Relaxed surfaces of Pd2Pt4Te11 (P-3m1)

Miller indices refer to the conventional cell with roughly a = 8.0 Å, c = 15.5 Å. A slab's termination, or an adsorbate's site, needn't be the most stable one. Unless it was free, the lattice is the bulk crystal's, which may come from another functional.

A (0001) slab with H added as an adsorbate (1 H, 4 Pd, 8 Pt and 22 Te atoms), relaxed in RPBE with the first 19 atoms held:
35
Lattice="8.0083 0 0 -4.0042 6.9354 0 0 0 27.6548" pbc="T T F"
Te 2.042 1.179 5.469
Te 5.966 1.179 5.469
Te 4.004 4.578 5.469
Pt 0 0 6.851
Pt 4.004 0.105 6.958
Pt 2.093 3.415 6.958
Pt 5.916 3.415 6.958
Te 0 2.341 8.206
Te -1.977 5.765 8.206
Te 1.977 5.765 8.206
Te 4.004 2.312 8.597
Te 2.03 1.172 11.135
Te 5.978 1.172 11.135
Te 0 4.624 11.147
Te 4.004 4.591 11.135
Pd 0 0 12.577
Pd 4.004 0 12.577
Pd -2.002 3.468 12.577
Pd 2.002 3.468 12.577
Te 0 2.287 13.969
Te 4.004 2.316 13.997
Te -1.959 5.763 14.043
Te 1.957 5.763 14.045
Te 0.036 4.838 16.544
Te 2.026 1.341 16.953
Te 6.053 1.342 16.953
Te 4.04 4.727 16.964
Pt 4.04 0.106 18.242
Pt -1.871 3.669 18.218
Pt 1.942 3.669 18.217
Pt 0.035 0.138 18.326
H 4.039 1.296 19.282
Te 0.036 2.503 19.706
Te -1.938 5.878 19.698
Te 2.008 5.878 19.698

A (0001) slab with H added as an adsorbate (1 H, 4 Pd, 8 Pt and 22 Te atoms), relaxed in RPBE with the first 19 atoms held:
35
Lattice="8.0083 0 0 -4.0042 6.9354 0 0 0 27.6548" pbc="T T F"
Te 2.042 1.179 5.469
Te 5.966 1.179 5.469
Te 4.004 4.578 5.469
Pt 0 0 6.851
Pt 4.004 0.105 6.958
Pt 2.093 3.415 6.958
Pt 5.916 3.415 6.958
Te 0 2.341 8.206
Te -1.977 5.765 8.206
Te 1.977 5.765 8.206
Te 4.004 2.312 8.597
Te 2.03 1.172 11.135
Te 5.978 1.172 11.135
Te 0 4.624 11.147
Te 4.004 4.591 11.135
Pd 0 0 12.577
Pd 4.004 0 12.577
Pd -2.002 3.468 12.577
Pd 2.002 3.468 12.577
Te 4 2.309 13.993
Te 2.015 5.787 13.982
Te -0.01 2.358 14.053
Te -1.967 5.748 14.053
Te -0.215 4.499 16.53
Te 1.385 0.799 17.297
Te 5.348 0.805 17.321
Te 3.371 4.229 17.321
H -1.722 3.629 17.469
Pt 1.278 3.163 18.516
Pt -0.626 6.461 18.516
Pt 5.308 3.064 18.693
Pt 3.375 6.572 18.662
Te -0.612 2.009 20.014
Te -2.571 5.401 20.014
Te 1.322 5.387 20.016

A (0001) slab with O2H added as an adsorbate (1 H, 2 O, 4 Pd, 8 Pt and 22 Te atoms), relaxed in RPBE with the first 19 atoms held:
37
Lattice="8.0083 0 0 -4.0042 6.9354 0 0 0 27.6548" pbc="T T F"
Te 2.042 1.179 5.469
Te 5.966 1.179 5.469
Te 4.004 4.578 5.469
Pt 0 0 6.851
Pt 4.004 0.105 6.958
Pt 2.093 3.415 6.958
Pt 5.916 3.415 6.958
Te 0 2.341 8.206
Te -1.977 5.765 8.206
Te 1.977 5.765 8.206
Te 4.004 2.312 8.597
Te 2.03 1.172 11.135
Te 5.978 1.172 11.135
Te 0 4.624 11.147
Te 4.004 4.591 11.135
Pd 0 0 12.577
Pd 4.004 0 12.577
Pd -2.002 3.468 12.577
Pd 2.002 3.468 12.577
Te -0.002 2.321 13.994
Te 4.004 2.312 14.003
Te -1.975 5.764 14.016
Te 1.992 5.776 13.996
Te 1.943 1.227 17.049
Te 5.979 1.174 17.005
Te -0.175 4.73 17.008
Te 3.914 4.636 17.051
Pt 1.848 3.556 18.348
Pt 3.961 0.043 18.395
Pt 7.963 0.025 18.444
Pt 5.951 3.485 18.394
O 4.237 2.156 19.462
Te -0.047 2.367 19.84
Te -2.03 5.794 19.846
Te 1.93 5.79 19.84
O 4.342 2.077 20.924
H 3.521 2.543 21.178

A (0001) slab with O2H added as an adsorbate (1 H, 2 O, 4 Pd, 8 Pt and 22 Te atoms), relaxed in RPBE with the first 19 atoms held:
37
Lattice="8.0083 0 0 -4.0042 6.9354 0 0 0 27.6548" pbc="T T F"
Te 2.042 1.179 5.469
Te 5.966 1.179 5.469
Te 4.004 4.578 5.469
Pt 0 0 6.851
Pt 4.004 0.105 6.958
Pt 2.093 3.415 6.958
Pt 5.916 3.415 6.958
Te 0 2.341 8.206
Te -1.977 5.765 8.206
Te 1.977 5.765 8.206
Te 4.004 2.312 8.597
Te 2.03 1.172 11.135
Te 5.978 1.172 11.135
Te 0 4.624 11.147
Te 4.004 4.591 11.135
Pd 0 0 12.577
Pd 4.004 0 12.577
Pd -2.002 3.468 12.577
Pd 2.002 3.468 12.577
Te 0.002 2.305 13.982
Te 4.007 2.311 14
Te -1.976 5.767 14.022
Te 1.995 5.776 13.996
Te -0.271 4.788 16.936
Te 1.916 1.235 17.115
Te 5.914 1.198 17.104
Te 3.866 4.658 17.064
Pt 1.794 3.572 18.338
Pt 5.93 3.541 18.432
Pt 3.924 0.003 18.497
Pt 7.921 0.033 18.493
H 3.449 2.997 19.541
Te -0.068 2.393 19.864
Te 1.912 5.743 19.879
Te -2.079 5.798 19.902
O 4.337 2.715 19.968
O 4.169 1.306 20.197

A (0001) slab (4 Pd, 8 Pt and 22 Te atoms), relaxed in RPBE with the first 19 atoms held:
34
Lattice="8.0083 0 0 -4.0042 6.9354 0 0 0 27.6548" pbc="T T F"
Te 2.042 1.179 5.469
Te 5.966 1.179 5.469
Te 4.004 4.578 5.469
Pt 0 0 6.851
Pt 4.004 0.105 6.958
Pt 2.093 3.415 6.958
Pt 5.916 3.415 6.958
Te 0 2.341 8.206
Te -1.977 5.765 8.206
Te 1.977 5.765 8.206
Te 4.004 2.312 8.597
Te 2.03 1.172 11.135
Te 5.978 1.172 11.135
Te 0 4.624 11.147
Te 4.004 4.591 11.135
Pd 0 0 12.577
Pd 4.004 0 12.577
Pd -2.002 3.468 12.577
Pd 2.002 3.468 12.577
Te -0.001 2.344 14.021
Te 4.004 2.312 13.997
Te -1.977 5.765 14.02
Te 1.974 5.764 14.021
Te -0.015 4.64 16.602
Te 2.006 1.185 16.985
Te 5.969 1.186 16.985
Te 3.989 4.619 16.985
Pt -1.925 3.539 18.227
Pt 1.893 3.539 18.225
Pt -0.015 6.845 18.227
Pt 7.992 0.018 18.35
Te -0.015 2.381 19.725
Te -1.974 5.772 19.725
Te 1.942 5.771 19.725
